Relaxed structures: Pnma ScAlO3(001) on Fm-3m BaF2(110)

2 cells of ScAlO3(001) on 3 of BaF2(110), with [010] along [1-1-2]; the film is strained by +5.0% and +2.1% in the plane and −2.2% along its normal. The learned potential PET-MAD placed the film on the substrate, for up to three pairs of terminations. DFT then relaxed up to 6 Å on each side of the interface, with the rest of the substrate held and the rest of the film rigid, and the same atoms of each slab alone.

The interface (32 Al, 27 Ba, 54 F, 96 O and 32 Sc atoms), relaxed in r2SCAN+rVV10:
241
Lattice="4.3524 6.1552 0 -8.7048 6.1552 0 0 0 51.2" pbc="T T F"
F -6.527 4.73 6.707
F -2.175 4.73 6.707
F 2.177 4.73 6.707
F -6.528 7.579 6.717
F -2.176 7.579 6.717
F 2.176 7.579 6.717
Ba -0.001 0 6.795
Ba -4.354 6.155 6.795
Ba -0.001 6.155 6.795
Ba -2.179 3.079 8.772
Ba 2.174 3.079 8.772
Ba -2.179 9.234 8.772
F 0 1.529 8.852
F -4.354 4.629 8.851
F -0.001 4.629 8.851
F -4.352 7.684 8.852
F 0 7.684 8.852
F -4.354 10.784 8.851
Ba -0.002 0 11.046
F -2.177 1.545 11.014
F -2.175 4.61 11.014
F 2.177 4.61 11.014
Ba -4.354 6.156 11.046
Ba -0.002 6.156 11.046
F -6.53 7.7 11.014
F -2.177 7.7 11.014
F -2.176 10.765 11.014
F 0 1.539 13.212
Ba -2.176 3.078 13.212
Ba 2.176 3.078 13.212
F -4.352 4.616 13.212
F 0 4.616 13.212
F -4.352 7.694 13.212
F 0 7.694 13.212
Ba -2.176 9.233 13.212
F -4.352 10.772 13.212
Ba 0 0 15.388
F -2.176 1.539 15.388
F -6.529 4.616 15.388
F -2.176 4.616 15.388
F 2.176 4.616 15.388
Ba -4.352 6.155 15.388
Ba 0 6.155 15.388
F -6.529 7.694 15.388
F -2.176 7.694 15.388
F 0 1.539 17.565
Ba -2.176 3.078 17.565
Ba 2.176 3.078 17.565
F -4.352 4.616 17.565
F 0 4.616 17.565
F -4.352 7.694 17.565
F 0 7.694 17.565
Ba -2.176 9.233 17.565
F -4.352 10.772 17.565
F -2.148 4.614 19.698
F -6.551 7.676 19.708
F -2.174 1.583 19.78
F 2.161 4.573 19.775
Ba -4.329 6.152 19.787
Ba -0.004 6.186 19.764
F -2.151 7.754 19.76
F -2.189 10.747 19.775
Ba -4.367 12.284 19.768
F -4.31 7.863 21.816
F -0.186 1.567 21.914
Ba -2.124 3.253 21.905
F -4.418 4.503 21.902
F 0.191 4.583 21.932
F 0.129 7.863 21.895
Ba -6.591 9.05 21.879
Ba -2.172 9.253 21.922
F -4.477 10.637 21.932
F -2.201 5.996 22.357
F -6.538 6.461 22.618
Ba -4.297 6.276 23.841
Ba -0.212 6.292 23.873
Ba -4.269 12.185 23.984
F -1.711 1.778 24.512
F -2.349 8.01 24.785
F 1.414 4.457 24.932
F -5.973 4.8 24.972
O -1.454 4.635 25.837
O -5.121 7.812 25.835
O -3.974 10.444 26.019
O -7.662 6.973 26.092
O 0.55 6.902 26.175
Sc -1.995 2.174 26.478
O -3.642 3.353 26.532
Sc -3.431 8.464 26.592
Sc 0.379 4.798 26.734
Sc -6.52 5.356 26.833
Al -6.572 8.189 26.758
Al -2.777 5.071 26.992
Al -0.492 8.104 27.011
Al -5.083 11.123 27.197
O -2.002 6.897 27.311
O 2.334 3.739 27.413
O -0.266 2.806 27.627
O -1.759 9.508 27.621
O -4.442 5.625 27.653
O 2.791 6.491 27.666
O -6.476 7.296 28.327
O -3.783 11.221 28.422
O -2.259 4.398 28.548
O 0.331 7.942 28.58
O -4.12 8.474 28.59
O 0.24 5.306 28.689
Sc 0.211 0.933 29.05
Sc -4.218 3.812 29.081
Al -0.744 3.614 29.24
Al -4.931 6.673 29.163
Al 1.538 6.682 29.248
Al -2.814 9.783 29.263
Sc -1.415 6.472 29.374
Sc -5.801 9.443 29.497
O -1.542 1.903 29.817
O -5.853 4.973 29.813
O 0.911 2.969 30.102
O 2.531 5.3 30.141
O -3.416 6.206 30.165
O -1.827 8.44 30.169
O -5.574 7.686 30.712
O -3.989 9.96 30.726
O -1.207 4.583 30.785
O 0.401 6.857 30.792
O -3.721 3.461 31.051
O -8.073 6.539 31.051
Sc 0.737 4.923 31.5
Sc -3.615 8 31.5
Al -2.835 5.138 31.639
Al -7.187 8.215 31.639
Al -0.659 8.219 31.64
Al -5.011 11.296 31.64
Sc -2.051 2.28 31.78
Sc -6.403 5.358 31.78
O 2.405 3.742 32.23
O -1.947 6.819 32.23
O -0.092 2.606 32.563
O -4.444 5.684 32.563
O 2.647 6.467 32.566
O -1.706 9.545 32.566
O -2.268 4.145 33.126
O -6.62 7.223 33.126
O 0.473 8.005 33.123
O -3.88 11.083 33.123
O 0.228 5.279 33.459
O -4.125 8.356 33.459
Sc 0.124 0.741 33.909
Sc -4.229 3.819 33.909
Al 1.517 6.679 34.049
Al -2.836 9.757 34.049
Al -0.658 3.6 34.05
Al -5.011 6.677 34.05
Sc -1.44 6.461 34.186
Sc -5.792 9.539 34.186
O -1.545 1.924 34.637
O -5.897 5.002 34.637
O 0.953 3.056 34.972
O 2.564 5.353 34.974
O -3.399 6.133 34.972
O -1.788 8.431 34.974
O -1.225 4.595 35.534
O 0.386 6.891 35.531
O -5.577 7.672 35.534
O -3.967 9.969 35.531
O -3.721 3.461 35.867
O -8.073 6.539 35.867
Sc 0.737 4.923 36.316
Sc -3.615 8 36.316
Al -2.835 5.138 36.455
Al -7.187 8.215 36.455
Al -0.659 8.219 36.456
Al -5.011 11.296 36.456
Sc -2.051 2.28 36.596
Sc -6.403 5.358 36.596
O 2.405 3.742 37.046
O -1.947 6.819 37.046
O -0.092 2.606 37.379
O -4.444 5.684 37.379
O 2.647 6.467 37.382
O -1.706 9.545 37.382
O -2.268 4.145 37.942
O -6.62 7.223 37.942
O 0.473 8.005 37.939
O -3.88 11.083 37.939
O 0.228 5.279 38.275
O -4.125 8.356 38.275
Sc 0.124 0.741 38.725
Sc -4.229 3.819 38.725
Al -0.658 3.6 38.866
Al -5.011 6.677 38.866
Al 1.517 6.679 38.865
Al -2.836 9.757 38.865
Sc -1.44 6.461 39.002
Sc -5.792 9.539 39.002
O -1.545 1.924 39.453
O -5.897 5.002 39.453
O 0.959 3.083 39.775
O 2.543 5.327 39.776
O -3.393 6.161 39.775
O -1.81 8.405 39.776
O -1.229 4.63 40.346
O 0.358 6.874 40.348
O -5.582 7.707 40.346
O -3.994 9.952 40.348
O -3.703 3.444 40.677
O -8.056 6.522 40.677
Sc 0.738 4.921 41.104
Sc -3.614 7.999 41.104
Al -2.826 5.125 41.272
Al -7.179 8.203 41.272
Al -0.644 8.214 41.274
Al -4.996 11.292 41.274
Sc -2.064 2.288 41.452
Sc -6.416 5.366 41.452
O 2.357 3.778 41.874
O -1.995 6.856 41.874
O -0.067 2.635 42.073
O -4.419 5.712 42.073
O 2.629 6.447 42.076
O -1.723 9.524 42.076
O -2.231 4.128 42.789
O -6.583 7.206 42.789
O 0.494 7.984 42.793
O -3.858 11.062 42.793
O 0.123 5.357 43.411
O -4.23 8.434 43.411
Sc 0.068 0.779 43.634
Al -0.588 3.509 43.595
Sc -4.284 3.857 43.634
Al -4.94 6.587 43.595
Al 1.629 6.648 43.596
Al -2.724 9.725 43.596
Sc -1.732 6.673 43.853
Sc -6.085 9.751 43.853
O -1.574 1.943 44.084
O -5.927 5.021 44.084
O 0.876 2.819 44.458
O 2.764 5.495 44.461
O -3.476 5.897 44.458
O -1.588 8.573 44.461

The strained slab of Pnma ScAlO3(001) alone (32 Al, 96 O and 32 Sc atoms), relaxed in r2SCAN+rVV10:
160
Lattice="4.3524 6.1552 0 -8.7048 6.1552 0 0 0 32" pbc="T T F"
O -1.3 4.365 6.808
O 0.581 7.027 6.807
O -5.652 7.442 6.808
O -3.771 10.105 6.807
O -3.746 3.474 7.165
O -8.097 6.552 7.166
Sc 0.462 5.116 7.399
Sc -3.89 8.194 7.399
Sc -2.116 2.322 7.608
Sc -6.468 5.399 7.607
Al -2.76 5.046 7.665
Al -7.112 8.124 7.666
Al -0.547 8.176 7.665
Al -4.899 11.254 7.665
O 2.292 3.821 7.862
O -2.061 6.899 7.862
O -0.055 2.589 8.459
O -4.407 5.666 8.46
O 2.671 6.445 8.458
O -1.682 9.522 8.459
O -2.251 4.17 9.189
O -6.603 7.249 9.189
O 0.449 7.988 9.188
O -3.904 11.066 9.188
O 0.177 5.316 9.376
O -4.175 8.393 9.377
Sc 0.106 0.751 9.81
Sc -4.246 3.828 9.81
Al -0.653 3.586 9.975
Al -5.006 6.664 9.975
Al 1.531 6.676 9.975
Al -2.821 9.754 9.975
Sc -1.435 6.457 10.149
Sc -5.788 9.534 10.149
O -1.527 1.905 10.575
O -5.879 4.982 10.575
O 0.945 3.088 10.899
O 2.534 5.336 10.899
O -3.407 6.166 10.899
O -1.818 8.414 10.899
O -1.22 4.621 11.477
O 0.365 6.865 11.476
O -5.572 7.698 11.478
O -3.987 9.943 11.476
O -3.723 3.461 11.799
O -8.075 6.538 11.799
Sc 0.735 4.922 12.248
Sc -3.617 8 12.248
Al -2.837 5.137 12.387
Al -7.189 8.214 12.387
Al -0.661 8.218 12.388
Al -5.013 11.295 12.388
Sc -2.053 2.279 12.528
Sc -6.405 5.357 12.528
O 2.403 3.741 12.978
O -1.949 6.819 12.978
O -0.094 2.606 13.311
O -4.446 5.683 13.311
O 2.645 6.466 13.314
O -1.708 9.544 13.314
O -2.269 4.145 13.874
O -6.622 7.222 13.874
O 0.471 8.004 13.871
O -3.882 11.082 13.871
O 0.226 5.278 14.207
O -4.126 8.356 14.207
Sc 0.122 0.74 14.657
Sc -4.231 3.818 14.657
Al -0.66 3.599 14.798
Al -5.012 6.676 14.798
Al 1.515 6.679 14.797
Al -2.838 9.756 14.797
Sc -1.441 6.46 14.934
Sc -5.794 9.538 14.934
O -1.547 1.924 15.385
O -5.899 5.001 15.385
O 0.951 3.055 15.72
O 2.562 5.352 15.722
O -3.401 6.133 15.72
O -1.79 8.43 15.722
O -1.227 4.594 16.282
O 0.384 6.89 16.278
O -5.579 7.672 16.282
O -3.969 9.968 16.278
O -3.723 3.461 16.614
O -8.075 6.538 16.614
Sc 0.735 4.922 17.064
Sc -3.617 8 17.064
Al -2.837 5.137 17.203
Al -7.189 8.214 17.203
Al -0.661 8.218 17.204
Al -5.013 11.295 17.204
Sc -2.053 2.279 17.344
Sc -6.405 5.357 17.344
O 2.403 3.741 17.794
O -1.949 6.819 17.794
O -0.094 2.606 18.127
O -4.446 5.683 18.127
O 2.645 6.466 18.13
O -1.708 9.544 18.13
O -2.269 4.145 18.69
O -6.622 7.222 18.69
O 0.471 8.004 18.687
O -3.882 11.082 18.687
O 0.226 5.278 19.023
O -4.126 8.356 19.023
Sc 0.122 0.74 19.473
Sc -4.231 3.818 19.473
Al -0.66 3.599 19.614
Al -5.012 6.676 19.614
Al 1.515 6.679 19.613
Al -2.838 9.756 19.613
Sc -1.441 6.46 19.75
Sc -5.794 9.538 19.75
O -1.547 1.924 20.201
O -5.899 5.001 20.201
O 0.957 3.083 20.523
O 2.541 5.327 20.524
O -3.395 6.16 20.523
O -1.812 8.404 20.524
O -1.231 4.629 21.094
O 0.356 6.873 21.096
O -5.583 7.707 21.094
O -3.996 9.951 21.096
O -3.705 3.443 21.425
O -8.057 6.521 21.425
Sc 0.736 4.92 21.852
Sc -3.616 7.998 21.852
Al -2.828 5.125 22.02
Al -7.18 8.202 22.02
Al -0.646 8.214 22.022
Al -4.998 11.291 22.022
Sc -2.066 2.288 22.2
Sc -6.418 5.365 22.2
O 2.355 3.777 22.621
O -1.997 6.855 22.621
O -0.069 2.634 22.82
O -4.421 5.711 22.82
O 2.627 6.446 22.824
O -1.725 9.523 22.824
O -2.232 4.128 23.537
O -6.585 7.205 23.537
O 0.492 7.983 23.541
O -3.86 11.061 23.541
O 0.121 5.356 24.159
O -4.232 8.434 24.159
Al -0.589 3.508 24.343
Al -4.942 6.586 24.343
Al 1.627 6.647 24.344
Al -2.725 9.724 24.344
Sc 0.066 0.778 24.382
Sc -4.286 3.856 24.382
Sc -1.734 6.672 24.601
Sc -6.087 9.75 24.601
O -1.576 1.942 24.831
O -5.929 5.02 24.831
O 0.874 2.818 25.206
O 2.762 5.495 25.209
O -3.478 5.896 25.206
O -1.59 8.572 25.209
